Relaxed structures from a DFT study of gaseous LaBr2; name: lanthanum dibromide

They can include metastable forms and fragments. An ion may have rearranged or come apart. Learned potentials proposed many of the starting structures.

The neutral form of LaBr2 (2 Br and 1 La atoms, doublet), relaxed in ωB97X-D3(BJ):
3
pbc="F F F"
La -0.197 -0.767 0.487
Br 2.288 0.285 0.489
Br -2.091 0.481 -0.976

The cation of LaBr2 (2 Br and 1 La atoms, charge +1, singlet), relaxed in ωB97X-D3(BJ):
3
pbc="F F F"
La -0.269 -0.834 0.527
Br 2.111 0.256 0.493
Br -1.842 0.578 -1.02

The anion of LaBr2 (2 Br and 1 La atoms, charge -1, singlet), relaxed in ωB97X-D3(BJ):
3
pbc="F F F"
La 0.199 0.632 -0.272
Br -0.66 0.819 2.363
Br 0.462 -1.45 -2.091
